Relaxed surfaces of Cs2KYH6 (R-3m)

Miller indices refer to the conventional cell with roughly a = 7.0 Å, c = 35.6 Å. A slab's termination, or an adsorbate's site, needn't be the most stable one. Unless it was free, the lattice is the bulk crystal's, which may come from another functional.

A (11-23) slab (16 Cs, 48 H, 8 K and 8 Y atoms), relaxed in r2SCAN with the first 35 atoms held:
80
Lattice="11.9801 0 0 -1.9967 11.9211 0 0 0 30.8395" pbc="T T F"
H 3.138 7.231 12.721
Cs 5.99 1.164 12.948
H 0.231 1.214 12.963
H 9.128 7.087 13.196
Y 1.997 2.449 13.337
H 4.848 9.732 13.479
H 3.762 3.685 13.712
Cs 9.983 3.734 13.727
H -1.142 9.588 13.954
K 1.997 5.749 14.338
H 2.879 0.77 14.426
Cs 5.99 5.938 14.395
H -0.287 6.657 14.613
H 8.87 0.654 14.809
Y 9.983 7.908 14.992
H 1.114 3.241 15.175
H 8.274 9.159 15.371
H 7.104 3.125 15.558
Cs 1.997 9.878 15.589
K 5.99 10.068 15.647
H 9.128 6.228 16.03
Cs 0 0.16 16.257
H 6.221 0.21 16.273
H 3.138 6.084 16.506
Y 7.987 1.446 16.647
H -1.142 8.729 16.788
Cs 3.993 2.731 17.037
H 9.752 2.681 17.022
H 4.848 8.585 17.264
K 7.987 4.745 17.647
Cs 0 4.935 17.705
H 6.873 11.688 17.736
H 5.703 5.654 17.923
H 0.883 11.572 18.119
Y 3.993 6.905 18.302
H 9.134 2.051 8.436
H 7.003 4.936 9.126
K 7.088 11.513 9.251
Cs 2.465 11.638 9.336
H 6.16 2.065 9.816
Y 8.016 3.208 9.902
Cs -0.161 2.2 10.024
H 2.587 8.448 10.068
H 9.65 10.922 10.139
H 9.747 4.536 10.393
H 5.033 10.394 10.413
Cs 4.341 4.719 10.691
K 7.983 6.641 10.877
H 8.926 1.645 11.184
H 2.763 1.644 11.389
Cs 0.1 6.989 11.46
H 5.656 7.505 11.454
Y 4.008 8.901 11.674
H 7.223 4.035 11.79
H 1.173 4.135 12.15
H 2.414 10.364 12.076
K -0.18 11.044 12.153
Cs 7.967 10.84 12.758
H 2.252 8.197 18.28
H 7.049 2.259 18.434
H 1.156 2.059 18.596
Cs 7.863 8.727 18.999
K -0.075 8.9 19.207
H 3.102 5.254 19.414
Cs 3.681 10.85 19.412
H -1.782 11.175 19.43
H 9.78 4.312 19.521
H 10.222 6.847 19.593
Y 1.966 0.511 19.958
H 5.018 7.816 19.963
Cs 10.025 1.489 20.182
H 3.628 1.943 20.28
H 1.015 10.754 20.768
Cs 5.869 4.356 20.877
K 1.778 3.936 21.222
Y 9.778 5.509 21.197
H 0.783 1.574 21.405
H 8.07 6.709 21.402
H 8.665 3.818 21.832
H -0.215 5.452 21.904
